Relaxed point defects in Mg3As2O8 (R-3m)

Each is one defect in a periodic cell, named by the atoms that it adds and removes. Nearby atoms may have rearranged, and its site needn't be the most stable one. Unless it was free, the lattice is the bulk crystal's, which may come from another functional.

O in place of one Mg atom (As12Mg17O49, charge -4), loosely relaxed in r2SCAN:
78
Lattice="-2.9896 1.726 -8.9258 -5.9791 -6.9041 -4.4629 -8.9687 5.1781 0" pbc="T T T"
As -14.997 -1.668 -12.797
O -12.023 -3.399 -12.356
O -13.616 -0.832 -12.287
O -8.854 -3.256 -12.199
Mg -11.934 -1.744 -11.301
Mg -7.467 -4.3 -11.099
Mg -13.434 0.866 -11.09
O -13.489 -2.537 -10.205
O -10.369 -2.545 -10.083
O -7.533 -2.487 -10.056
O -14.936 -0.128 -10.079
O -8.966 -0.101 -10.054
O -11.905 -0.035 -10.091
O -5.971 -0.018 -10.063
O -13.382 2.635 -10.035
O -10.578 2.598 -10.035
As -8.977 -1.736 -9.571
As -11.971 3.416 -9.52
As -9.026 -5.134 -8.285
As -5.997 -0.104 -8.32
As -11.902 0.011 -8.322
O -7.676 -4.22 -7.994
O -7.376 0.771 -7.85
O -13.25 0.874 -7.91
O -9.017 3.607 -7.855
O -8.994 -1.702 -7.834
O -6.045 -1.725 -7.833
O -11.969 -1.579 -7.758
O -10.471 0.804 -7.825
O -11.966 3.406 -7.776
O -10.436 6.01 -7.786
O -4.626 0.529 -7.602
Mg -4.455 2.536 -7.095
Mg -7.425 2.609 -6.82
Mg -10.516 -2.542 -6.69
Mg -8.902 -0.014 -6.713
Mg -13.498 2.446 -6.709
Mg -10.428 2.587 -6.739
Mg -7.535 -2.727 -6.645
Mg -2.997 -0.068 -6.586
Mg -13.722 -2.17 -6.408
O -6.589 -6.226 -5.953
O -10.346 4.337 -5.663
O -12.089 -3.35 -5.602
O -7.364 -0.801 -5.615
O -10.41 -0.715 -5.559
O -5.972 1.612 -5.633
O -11.85 1.712 -5.565
O -8.92 1.748 -5.623
O -3.055 1.704 -5.613
O -5.982 -3.357 -5.54
O -9.125 -3.283 -5.526
O -4.569 -0.904 -5.504
As -8.959 -5.14 -5.354
O -13.162 -0.676 -5.368
As -8.914 5.132 -5.166
As -5.954 -0.001 -5.112
As -11.783 0.107 -4.999
As -5.922 -3.399 -3.857
As -8.933 1.736 -3.859
O -8.902 4.932 -3.525
O -6 0.017 -3.362
O -3.022 0.108 -3.368
O -10.36 2.511 -3.36
O -7.542 2.506 -3.357
O -4.494 2.555 -3.358
O -7.338 -2.607 -3.324
O -4.529 -2.579 -3.305
O -8.962 0.111 -3.338
O -11.846 0.072 -3.243
Mg -7.448 -0.866 -2.254
Mg -10.434 4.364 -2.33
Mg -2.98 -3.416 -2.224
Mg -4.501 -0.778 -2.176
Mg -6.026 1.78 -2.216
O -4.614 0.924 -1.092
O -9.001 3.286 -1.093
O -1.463 0.431 -0.312

O in place of one Mg atom (As12Mg17O49, charge -1, atomic moments summing to 0.9 μB), loosely relaxed in r2SCAN:
78
Lattice="-2.9896 1.726 -8.9258 -5.9791 -6.9041 -4.4629 -8.9687 5.1781 0" pbc="T T T"
As -14.968 -1.703 -12.786
O -8.998 -3.335 -12.277
O -13.55 -0.907 -12.297
O -11.996 -3.427 -12.227
Mg -16.434 0.852 -11.192
Mg -11.948 -1.703 -11.111
Mg -13.439 0.865 -11.111
Mg -14.942 3.435 -11.142
O -7.557 -2.568 -10.053
O -13.524 -2.521 -10.091
O -14.951 -0.113 -10.087
O -11.908 0.001 -10.071
O -5.97 -0.003 -10.073
O -13.355 2.657 -10.06
O -10.555 2.654 -10.056
O -10.36 -2.556 -10.03
O -8.95 -0.121 -10.035
As -8.948 -1.746 -9.545
As -11.96 3.466 -9.55
As -11.898 0.034 -8.309
As -5.952 -0.002 -8.324
O -13.259 0.871 -7.89
O -7.661 -4.372 -7.811
O -8.934 -1.746 -7.802
O -11.917 -1.597 -7.823
O -5.948 -1.619 -7.838
O -10.456 0.805 -7.828
O -7.343 0.839 -7.825
O -4.559 0.822 -7.808
O -11.95 3.452 -7.807
O -8.951 3.572 -7.832
O -10.404 5.98 -7.815
Mg -7.393 -2.689 -6.763
Mg -10.485 -2.546 -6.729
Mg -13.495 -2.402 -6.667
Mg -8.915 -0.009 -6.714
Mg -13.439 2.457 -6.708
Mg -10.446 2.581 -6.722
Mg -4.478 2.583 -6.674
Mg -11.96 5.152 -6.686
Mg -7.478 2.6 -6.635
O -6.629 -5.744 -5.693
O -8.984 -3.532 -5.563
O -11.968 -3.435 -5.607
O -10.432 -0.796 -5.581
O -7.369 -0.807 -5.613
O -4.553 -0.808 -5.588
O -11.881 1.62 -5.58
O -5.971 1.615 -5.58
O -8.95 1.725 -5.599
O -3.012 1.706 -5.605
O -10.366 4.357 -5.632
O -5.956 -3.267 -5.533
O -13.193 -0.856 -5.473
As -11.847 0.002 -5.059
As -5.966 -0.02 -5.1
As -8.964 5.176 -5.102
As -5.973 -3.423 -3.855
As -8.962 1.72 -3.852
As -3.039 1.731 -3.852
O -10.389 2.498 -3.373
O -7.579 2.559 -3.365
O -8.979 5.073 -3.418
O -4.559 -2.657 -3.292
O -7.388 -2.648 -3.298
O -11.891 0.014 -3.301
O -5.984 -0.008 -3.346
O -8.947 0.104 -3.342
O -3.035 0.105 -3.329
O -4.453 2.529 -3.33
Mg -10.44 4.26 -2.387
Mg -6.058 1.768 -2.29
Mg -7.464 -0.866 -2.238
Mg -4.494 -0.891 -2.25
O -4.509 0.926 -1.105
O -8.99 3.356 -1.138
O -1.893 0.684 -1.015
As -3.227 1.827 -0.54

O in place of one Mg atom (As12Mg17O49, charge -3, atomic moments summing to 0.8 μB), loosely relaxed in r2SCAN:
78
Lattice="-2.9896 1.726 -8.9258 -5.9791 -6.9041 -4.4629 -8.9687 5.1781 0" pbc="T T T"
As -15 -1.676 -12.798
O -13.603 -0.853 -12.302
O -8.852 -3.261 -12.119
Mg -10.455 -4.306 -11.325
Mg -11.949 -1.73 -11.268
Mg -7.444 -4.308 -11.1
Mg -5.971 -1.703 -11.122
Mg -13.429 0.862 -11.095
O -13.492 -2.547 -10.214
O -14.93 -0.135 -10.075
O -11.908 -0.043 -10.084
O -5.934 0.039 -10.072
O -10.37 -2.555 -10.04
O -7.512 -2.503 -10.001
O -8.96 -0.119 -10.04
O -13.375 2.631 -10.042
O -10.573 2.587 -10.042
As -8.962 -1.747 -9.547
As -11.964 3.415 -9.533
As -11.911 0.007 -8.316
As -5.949 -0.034 -8.324
O -7.69 -4.271 -7.897
O -13.26 0.871 -7.91
O -6.056 3.49 -7.863
O -9.02 3.6 -7.853
O -8.981 -1.724 -7.807
O -5.982 -1.651 -7.826
O -11.976 -1.586 -7.751
O -10.475 0.796 -7.828
O -7.356 0.788 -7.843
O -11.968 3.42 -7.789
O -10.428 6.013 -7.792
O -4.552 0.708 -7.748
Mg -7.459 2.597 -6.793
Mg -7.488 -2.709 -6.656
Mg -10.519 -2.551 -6.693
Mg -8.913 -0.017 -6.72
Mg -13.48 2.442 -6.708
Mg -10.447 2.58 -6.732
Mg -3 -0.037 -6.649
Mg -13.693 -2.189 -6.445
O -6.675 -6.255 -6.095
O -10.365 4.345 -5.664
O -12.074 -3.367 -5.606
O -4.568 -0.858 -5.57
O -7.37 -0.814 -5.61
O -10.434 -0.742 -5.563
O -5.964 1.602 -5.636
O -11.864 1.684 -5.572
O -8.933 1.726 -5.631
O -3.043 1.713 -5.601
O -9.085 -3.377 -5.527
O -5.968 -3.365 -5.527
O -13.204 -0.696 -5.354
As -8.918 5.123 -5.18
As -5.963 -0.012 -5.108
As -11.811 0.082 -4.999
O -7.394 -5.955 -4.891
As -8.936 1.698 -3.871
As -5.923 -3.427 -3.841
As -3.057 1.759 -3.828
O -8.883 4.88 -3.545
O -5.995 -0.002 -3.362
O -10.374 2.463 -3.388
O -7.546 2.477 -3.381
O -7.346 -2.639 -3.316
O -4.531 -2.595 -3.296
O -8.957 0.078 -3.347
O -3.046 0.116 -3.342
O -4.495 2.541 -3.34
O -11.854 0.059 -3.243
Mg -10.433 4.278 -2.464
Mg -7.451 -0.885 -2.247
Mg -4.504 -0.804 -2.177
Mg -6.055 1.772 -2.233
O -4.638 0.911 -1.069
O -8.993 3.282 -1.124
As -3.067 1.768 -0.778

O in place of one Mg atom (As12Mg17O49, charge +1, atomic moments summing to 0.9 μB), loosely relaxed in r2SCAN:
78
Lattice="-2.9896 1.726 -8.9258 -5.9791 -6.9041 -4.4629 -8.9687 5.1781 0" pbc="T T T"
As -14.95 -1.702 -12.791
O -8.971 -3.355 -12.283
O -16.36 -0.858 -12.348
O -13.524 -0.92 -12.307
Mg -10.444 -4.31 -11.159
Mg -13.439 0.834 -11.161
Mg -10.458 0.842 -11.157
Mg -16.423 0.855 -11.179
Mg -5.971 -1.769 -11.077
Mg -11.941 -1.726 -11.098
O -13.52 -2.534 -10.092
O -14.935 -0.113 -10.064
O -10.353 -2.584 -10.003
O -7.547 -2.632 -9.962
O -8.964 -0.15 -9.98
O -11.942 -0.007 -10.032
O -5.946 0.012 -10.042
O -13.361 2.571 -9.986
O -10.553 2.612 -10.037
As -8.944 -1.778 -9.507
As -11.955 3.424 -9.543
As -11.868 -0.047 -8.302
As -5.949 0.016 -8.296
O -4.548 0.872 -7.854
O -7.617 -4.518 -7.787
O -8.926 -1.775 -7.758
O -11.912 -1.661 -7.817
O -5.946 -1.601 -7.789
O -10.496 0.797 -7.801
O -7.348 0.839 -7.804
O -11.958 3.43 -7.802
O -5.986 3.455 -7.788
O -8.949 3.578 -7.844
O -13.298 0.722 -7.722
Mg -11.95 5.168 -6.768
Mg -10.472 -2.559 -6.698
Mg -13.491 -2.505 -6.72
Mg -8.919 0.005 -6.706
Mg -10.433 2.61 -6.712
Mg -7.391 -2.543 -6.601
Mg -13.433 2.547 -6.648
Mg -7.468 2.59 -6.628
O -6.958 -5.085 -6.508
O -10.374 4.392 -5.668
O -8.98 -3.531 -5.598
O -11.964 -3.431 -5.616
O -10.499 -0.784 -5.586
O -7.382 -0.767 -5.565
O -13.287 -0.702 -5.639
O -4.534 -0.749 -5.589
O -5.947 1.634 -5.567
O -11.892 1.679 -5.571
O -8.962 1.723 -5.589
O -2.981 1.7 -5.593
O -5.914 -3.199 -5.462
As -5.959 0.005 -5.075
As -11.857 0.075 -5.066
As -8.958 5.16 -5.105
As -3.137 1.569 -3.894
As -5.955 -3.428 -3.792
As -8.958 1.69 -3.842
O -7.568 2.518 -3.354
O -8.99 5.013 -3.42
O -7.388 -2.663 -3.265
O -11.935 -0.002 -3.333
O -5.962 -0.018 -3.322
O -3.034 0.004 -3.326
O -8.956 0.073 -3.333
O -10.392 2.437 -3.334
O -4.415 2.486 -3.324
O -4.544 -2.682 -3.207
Mg -10.423 4.19 -2.35
Mg -4.514 -0.931 -2.176
Mg -6.069 1.732 -2.243
O -1.737 0.936 -1.264
O -4.471 0.916 -1.105
O -8.979 3.315 -1.129
As -3.194 1.827 -0.549

O in place of one As atom (As11Mg18O49, charge +1, atomic moments summing to 1.7 μB), loosely relaxed in r2SCAN:
78
Lattice="-2.9896 1.726 -8.9258 -5.9791 -6.9041 -4.4629 -8.9687 5.1781 0" pbc="T T T"
O -11.977 -3.433 -12.335
O -8.978 -3.337 -12.306
O -16.329 -0.926 -12.294
O -13.532 -0.913 -12.283
Mg -10.501 -4.291 -11.21
Mg -10.513 0.831 -11.167
Mg -16.422 0.873 -11.17
Mg -11.981 -1.729 -11.147
Mg -5.987 -1.724 -11.136
Mg -13.467 0.862 -11.129
O -5.996 0.027 -10.077
O -10.415 -2.578 -10.03
O -7.579 -2.57 -10
O -9.032 -0.161 -10.013
O -14.974 -0.087 -10.004
O -11.976 -0.014 -10.036
O -13.388 2.643 -10.018
O -10.581 2.58 -10.01
As -9.006 -1.788 -9.515
As -11.97 3.417 -9.521
As -11.941 -0.007 -8.292
As -5.997 0.026 -8.318
As -8.952 5.166 -8.307
O -4.587 0.838 -7.867
O -8.995 -1.737 -7.771
O -11.928 -1.632 -7.785
O -5.983 -1.584 -7.804
O -13.34 0.796 -7.777
O -10.55 0.815 -7.786
O -7.401 0.841 -7.826
O -11.968 3.428 -7.779
O -8.97 3.544 -7.819
O -7.258 -4.202 -7.713
Mg -4.493 -2.592 -6.689
Mg -8.969 0.038 -6.704
Mg -10.469 2.593 -6.667
Mg -7.492 2.61 -6.694
Mg -11.957 5.145 -6.738
Mg -10.465 -2.467 -6.586
Mg -7.448 -2.475 -6.64
Mg -14.83 -0.035 -6.618
O -3.012 1.718 -5.906
O -8.981 -3.592 -5.742
O -5.97 -3.427 -5.567
O -13.313 -0.841 -5.552
O -7.391 -0.756 -5.571
O -4.58 -0.796 -5.568
O -8.969 1.743 -5.573
O -5.981 1.651 -5.576
O -10.4 4.367 -5.556
O -7.596 4.384 -5.578
O -10.522 -0.762 -5.539
O -11.971 1.639 -5.547
As -5.975 0.03 -5.065
As -9.004 5.189 -5.059
As -11.941 0.022 -5.05
As -5.991 -3.433 -3.826
O -3.242 1.544 -3.801
As -8.969 1.728 -3.829
O -3.199 0.252 -3.462
O -4.339 2.228 -3.487
O -7.421 -2.646 -3.358
O -4.593 -2.628 -3.296
O -11.953 0.017 -3.309
O -6.016 -0.018 -3.316
O -8.989 0.112 -3.322
O -7.549 2.512 -3.32
O -10.365 2.552 -3.314
O -8.97 5.159 -3.308
Mg -7.442 4.29 -2.239
Mg -4.603 -0.922 -2.137
Mg -6.073 1.651 -2.138
Mg -10.371 4.252 -2.145
O -1.622 0.926 -1.27
O -4.405 0.902 -1.177
O -8.922 3.314 -1.086
O -5.935 3.42 -1.147
As -3.004 1.722 -0.689

O in place of one As atom (As11Mg18O49, charge -1, atomic moments summing to 1.7 μB), loosely relaxed in r2SCAN:
78
Lattice="-2.9896 1.726 -8.9258 -5.9791 -6.9041 -4.4629 -8.9687 5.1781 0" pbc="T T T"
O -11.933 -3.453 -12.295
O -8.956 -3.293 -12.285
O -16.302 -0.937 -12.312
O -13.498 -0.941 -12.3
Mg -11.951 -1.752 -11.153
Mg -13.468 0.85 -11.159
Mg -10.511 0.837 -11.172
Mg -10.426 -4.334 -11.135
Mg -7.499 -4.325 -11.067
O -14.902 -0.111 -10.061
O -11.965 -0.015 -10.051
O -6.006 0.022 -10.084
O -10.401 -2.551 -10.012
O -7.548 -2.499 -10.043
O -9.028 -0.139 -10.018
O -13.387 2.648 -10.044
O -10.598 2.613 -10.021
As -8.979 -1.772 -9.526
As -11.989 3.46 -9.534
As -11.932 -0.014 -8.303
As -6.001 0.017 -8.328
As -8.934 5.158 -8.323
O -4.61 0.831 -7.868
O -7.165 -4.14 -7.81
O -8.982 -1.744 -7.782
O -11.946 -1.641 -7.808
O -5.969 -1.595 -7.824
O -13.312 0.818 -7.798
O -10.534 0.8 -7.795
O -7.423 0.8 -7.822
O -11.965 3.468 -7.789
O -8.957 3.535 -7.817
Mg -10.443 -2.644 -6.723
Mg -7.426 -2.551 -6.681
Mg -4.49 -2.569 -6.696
Mg -14.893 0.028 -6.674
Mg -8.97 -0.016 -6.678
Mg -2.995 0.045 -6.661
Mg -10.464 2.597 -6.695
Mg -7.468 2.579 -6.721
O -2.995 1.723 -5.83
O -7.569 -5.969 -5.678
O -8.954 -3.581 -5.667
O -13.353 -0.824 -5.587
O -10.562 -0.833 -5.578
O -7.383 -0.794 -5.577
O -4.594 -0.812 -5.583
O -11.95 1.613 -5.567
O -6.019 1.627 -5.587
O -8.976 1.725 -5.588
O -10.374 4.348 -5.564
O -7.58 4.36 -5.588
O -5.93 -3.398 -5.547
As -11.958 -0.011 -5.069
As -5.973 0.018 -5.067
As -8.984 5.187 -5.081
As -5.967 -3.405 -3.821
As -8.985 1.735 -3.843
O -3.26 1.567 -3.551
O -7.406 -2.63 -3.34
O -4.573 -2.58 -3.306
O -11.969 -0.002 -3.324
O -6.052 -0.027 -3.317
O -9.006 0.113 -3.343
O -3.255 0.167 -3.31
O -4.464 2.272 -3.321
O -7.576 2.523 -3.323
O -10.389 2.554 -3.347
O -8.971 5.173 -3.334
Mg -1.538 -0.816 -2.274
Mg -3.009 -3.437 -2.24
Mg -6.039 1.655 -2.163
Mg -7.48 4.307 -2.223
Mg -4.585 -0.876 -2.143
O -5.956 3.416 -1.158
O -8.988 3.345 -1.13
O -4.419 0.901 -1.048
As -2.984 1.719 -0.661

O in place of one As atom (As11Mg18O49, charge -3), loosely relaxed in r2SCAN:
78
Lattice="-2.9896 1.726 -8.9258 -5.9791 -6.9041 -4.4629 -8.9687 5.1781 0" pbc="T T T"
O -8.926 -3.25 -12.307
O -13.53 -0.903 -12.274
Mg -11.94 -1.747 -11.281
Mg -13.464 0.849 -11.157
Mg -7.538 -4.337 -11.019
O -10.415 -2.476 -10.11
O -8.972 -0.121 -10.064
O -11.951 0.017 -10.072
O -6 -0.049 -10.065
O -7.553 -2.499 -10.044
O -14.896 -0.108 -10.028
O -13.356 2.648 -10.045
O -10.559 2.642 -10.045
As -8.997 -1.757 -9.559
As -11.954 3.462 -9.535
As -11.954 0.017 -8.324
As -6.034 -0.05 -8.327
As -8.961 5.174 -8.291
O -5.97 3.447 -7.921
O -8.984 -1.709 -7.814
O -6.019 -1.674 -7.825
O -11.957 -1.589 -7.818
O -4.637 0.725 -7.844
O -13.347 0.834 -7.809
O -10.551 0.83 -7.812
O -7.446 0.765 -7.842
O -11.957 3.463 -7.789
O -8.972 3.539 -7.811
O -10.341 5.971 -7.78
O -7.446 -4.403 -7.693
Mg -7.446 2.584 -6.818
Mg -5.982 -5.196 -6.66
Mg -7.496 -2.65 -6.736
Mg -10.453 -2.638 -6.716
Mg -4.51 -2.563 -6.718
Mg -8.96 -0.021 -6.696
Mg -10.457 2.605 -6.694
Mg -4.458 2.574 -6.737
Mg -3.002 0.067 -6.562
O -3.049 1.76 -5.863
O -5.946 -3.409 -5.602
O -13.352 -0.827 -5.592
O -10.559 -0.807 -5.582
O -7.368 -0.799 -5.602
O -4.599 -0.841 -5.581
O -11.961 1.612 -5.581
O -6.052 1.627 -5.646
O -8.979 1.712 -5.609
O -10.343 4.325 -5.566
O -7.569 4.37 -5.618
O -8.947 -3.492 -5.537
As -8.949 -5.187 -5.313
As -11.966 -0.009 -5.072
As -5.964 0.038 -5.096
As -8.969 5.179 -5.07
As -5.963 -3.379 -3.864
As -8.982 1.714 -3.861
O -7.374 -2.563 -3.379
O -4.549 -2.579 -3.361
O -6.001 0.004 -3.351
O -8.985 0.092 -3.351
O -7.593 2.519 -3.354
O -11.968 -0.007 -3.326
O -10.387 2.513 -3.346
O -4.641 2.678 -3.262
O -8.913 5.145 -3.328
O -2.901 0.027 -3.234
O -2.903 1.674 -3.1
Mg -3.026 -3.443 -2.255
Mg -4.443 -0.812 -2.272
Mg -5.932 1.74 -2.252
Mg -7.428 4.288 -2.265
Mg -7.452 -0.86 -2.234
Mg -1.482 -0.85 -2.198
O -4.436 0.866 -1.074
O -8.95 3.345 -1.128
O -6.001 3.465 -1.09
O -1.497 0.863 -1.04

O in place of one As atom (As11Mg18O49, charge -5), loosely relaxed in r2SCAN:
78
Lattice="-2.9896 1.726 -8.9258 -5.9791 -6.9041 -4.4629 -8.9687 5.1781 0" pbc="T T T"
O -11.916 -3.442 -12.493
O -8.939 -3.147 -12.301
O -13.62 -0.888 -12.219
Mg -10.295 -4.287 -11.519
Mg -11.944 -1.697 -11.533
Mg -6.11 -1.807 -11.091
Mg -13.616 0.817 -11.107
O -10.547 -2.468 -10.12
O -9.081 -0.112 -10.055
O -11.98 0.035 -10.135
O -6.021 -0.08 -10.045
O -13.433 2.574 -10
O -10.626 2.612 -10.038
O -7.71 -2.537 -9.91
O -14.971 -0.194 -9.945
As -9.119 -1.723 -9.504
As -12.034 3.418 -9.507
Mg -7.848 -4.551 -9.126
As -11.892 0.051 -8.382
As -6.021 -0.008 -8.332
As -9.074 5.199 -8.258
O -11.863 -1.557 -7.94
O -7.466 0.764 -7.869
O -9.058 -1.683 -7.767
O -6 -1.588 -7.788
O -13.256 0.842 -7.832
O -4.638 0.782 -7.847
O -10.494 0.87 -7.85
O -11.996 3.436 -7.758
O -9.029 3.544 -7.774
O -10.877 -4.037 -7.674
O -10.449 5.934 -7.737
O -6.904 -4.044 -7.626
Mg -7.449 2.595 -7.078
Mg -4.547 -2.601 -6.767
Mg -8.993 0.016 -6.689
Mg -10.49 2.61 -6.687
Mg -10.588 -2.555 -6.555
Mg -7.438 -2.556 -6.647
Mg -14.821 -0.078 -6.646
Mg -2.982 0.124 -6.602
O -3.211 1.778 -5.79
O -6.087 1.765 -5.662
O -8.941 -3.528 -5.648
O -10.557 -0.734 -5.598
O -7.357 -0.674 -5.589
O -4.607 -0.745 -5.578
O -11.945 1.695 -5.593
O -9.011 1.721 -5.635
O -7.502 4.305 -5.634
O -5.886 -3.271 -5.515
O -13.327 -0.717 -5.535
O -10.339 4.29 -5.544
As -5.943 0.152 -5.077
As -11.968 0.072 -5.039
As -8.944 5.092 -5.019
Mg -6.098 3.514 -4.427
As -9.028 1.675 -3.885
As -5.943 -3.298 -3.827
O -7.594 2.425 -3.451
O -7.38 -2.465 -3.403
O -9.036 0.063 -3.354
O -11.88 0.085 -3.338
O -5.993 0.079 -3.336
O -10.395 2.48 -3.313
O -8.9 5.09 -3.334
O -4.543 -2.538 -3.243
O -2.907 -0.199 -3.164
O -2.94 1.264 -3.023
Mg -7.525 -0.794 -2.282
Mg -4.501 -0.832 -2.197
Mg -10.315 4.238 -2.18
Mg -6.027 1.83 -2.105
O -4.47 0.84 -1.051
As -2.937 1.656 -1.142
O -1.432 0.81 -1.049
O -9.047 3.27 -1.039
O -6.002 3.462 -0.997

O in place of one As atom (As11Mg18O49, charge -2, atomic moments summing to 0.8 μB), loosely relaxed in r2SCAN:
78
Lattice="-2.9896 1.726 -8.9258 -5.9791 -6.9041 -4.4629 -8.9687 5.1781 0" pbc="T T T"
As -14.925 -1.736 -12.756
O -8.934 -3.242 -12.306
O -16.308 -0.939 -12.254
O -13.514 -0.911 -12.281
Mg -11.951 -1.734 -11.228
Mg -13.463 0.851 -11.16
Mg -7.537 -4.345 -11.055
O -10.413 -2.472 -10.103
O -8.963 -0.116 -10.075
O -11.955 0.019 -10.066
O -5.999 -0.021 -10.091
O -7.549 -2.506 -10.039
O -14.895 -0.105 -10.025
O -10.559 2.635 -10.041
O -13.356 2.651 -10.043
As -8.988 -1.747 -9.569
As -11.953 3.457 -9.531
As -11.966 0.018 -8.32
As -6.045 -0.046 -8.339
O -7.451 0.777 -7.855
O -5.979 3.451 -7.884
O -7.548 -4.583 -7.761
O -8.981 -1.729 -7.817
O -6.029 -1.677 -7.844
O -11.967 -1.59 -7.811
O -4.652 0.726 -7.842
O -13.364 0.828 -7.801
O -10.562 0.825 -7.811
O -11.956 3.461 -7.787
O -8.957 3.532 -7.819
Mg -7.499 -2.66 -6.756
Mg -7.464 2.587 -6.765
Mg -10.468 -2.597 -6.702
Mg -4.504 -2.563 -6.716
Mg -8.964 -0.019 -6.7
Mg -10.457 2.604 -6.698
Mg -4.461 2.575 -6.678
Mg -14.924 -0.043 -6.635
Mg -2.995 0.071 -6.594
O -3.035 1.752 -5.85
O -8.954 -3.54 -5.599
O -5.969 -3.424 -5.626
O -13.344 -0.831 -5.578
O -10.55 -0.804 -5.578
O -7.368 -0.81 -5.614
O -4.592 -0.841 -5.576
O -11.963 1.612 -5.579
O -6.056 1.623 -5.639
O -8.983 1.714 -5.604
O -10.345 4.323 -5.564
O -7.573 4.372 -5.608
As -11.958 -0.007 -5.067
As -5.968 0.026 -5.107
As -8.976 5.183 -5.063
As -5.972 -3.374 -3.874
As -8.988 1.724 -3.857
O -7.388 -2.566 -3.391
O -4.553 -2.573 -3.377
O -5.983 0.011 -3.355
O -4.781 2.76 -3.394
O -11.965 -0.005 -3.323
O -8.984 0.104 -3.349
O -2.794 0.199 -3.301
O -10.389 2.53 -3.338
O -7.596 2.528 -3.347
O -8.908 5.143 -3.318
O -2.804 1.62 -2.978
Mg -3.023 -3.448 -2.252
Mg -4.436 -0.806 -2.295
Mg -7.456 -0.858 -2.237
Mg -5.975 1.734 -2.239
Mg -10.415 4.317 -2.175
Mg -7.433 4.292 -2.247
O -4.402 0.893 -1.137
O -8.942 3.344 -1.115
O -5.983 3.455 -1.099
O -1.483 0.855 -1
As -2.947 1.7 -0.749

O in place of one As atom (As11Mg18O49, charge -4, atomic moments summing to 0.9 μB), loosely relaxed in r2SCAN:
78
Lattice="-2.9896 1.726 -8.9258 -5.9791 -6.9041 -4.4629 -8.9687 5.1781 0" pbc="T T T"
O -11.931 -3.445 -12.47
O -8.948 -3.137 -12.317
O -13.609 -0.898 -12.219
Mg -10.279 -4.306 -11.53
Mg -11.947 -1.683 -11.485
Mg -6.091 -1.786 -11.132
Mg -13.593 0.825 -11.132
O -10.536 -2.482 -10.11
O -9.075 -0.11 -10.059
O -6.024 -0.061 -10.069
O -11.985 0.027 -10.12
O -14.93 -0.196 -9.951
O -13.436 2.577 -10.006
O -10.63 2.611 -10.03
O -7.69 -2.505 -9.934
As -9.116 -1.716 -9.508
As -12.038 3.42 -9.506
Mg -7.737 -4.483 -9.337
As -11.922 0.037 -8.366
As -6.033 -0.039 -8.342
As -9.066 5.195 -8.254
O -11.874 -1.578 -7.93
O -7.465 0.751 -7.874
O -9.056 -1.701 -7.773
O -6.005 -1.632 -7.808
O -13.291 0.838 -7.816
O -4.658 0.759 -7.848
O -10.523 0.852 -7.843
O -11.99 3.437 -7.756
O -9.011 3.538 -7.775
O -10.436 5.937 -7.729
O -7.063 -4.167 -7.628
O -10.834 -4.093 -7.648
Mg -7.468 2.572 -7.013
Mg -7.457 -2.573 -6.663
Mg -4.506 -2.578 -6.722
Mg -9.003 0.006 -6.687
Mg -10.483 2.606 -6.693
Mg -14.818 -0.087 -6.632
Mg -2.977 0.113 -6.614
Mg -10.585 -2.559 -6.539
O -3.205 1.769 -5.798
O -6.078 1.758 -5.651
O -8.944 -3.507 -5.604
O -5.906 -3.295 -5.553
O -4.605 -0.751 -5.574
O -10.554 -0.742 -5.592
O -7.353 -0.69 -5.601
O -11.939 1.691 -5.586
O -8.998 1.723 -5.635
O -7.486 4.296 -5.619
O -13.326 -0.726 -5.532
O -10.327 4.293 -5.542
As -5.949 0.139 -5.079
As -11.966 0.064 -5.038
As -8.93 5.087 -5.015
Mg -6.065 3.488 -4.416
As -5.95 -3.29 -3.852
As -9.018 1.691 -3.884
O -7.383 -2.468 -3.404
O -9.027 0.078 -3.356
O -7.583 2.437 -3.443
O -4.548 -2.517 -3.28
O -11.883 0.084 -3.337
O -5.991 0.077 -3.336
O -10.391 2.503 -3.322
O -8.92 5.1 -3.33
O -2.922 -0.047 -3.206
O -2.939 1.362 -3.046
Mg -7.528 -0.793 -2.273
Mg -4.507 -0.825 -2.2
Mg -10.325 4.246 -2.174
Mg -6.057 1.82 -2.08
O -4.453 0.849 -1.065
O -1.474 0.823 -1.051
As -2.953 1.696 -0.975
O -9.057 3.274 -1.036
O -5.999 3.457 -0.995
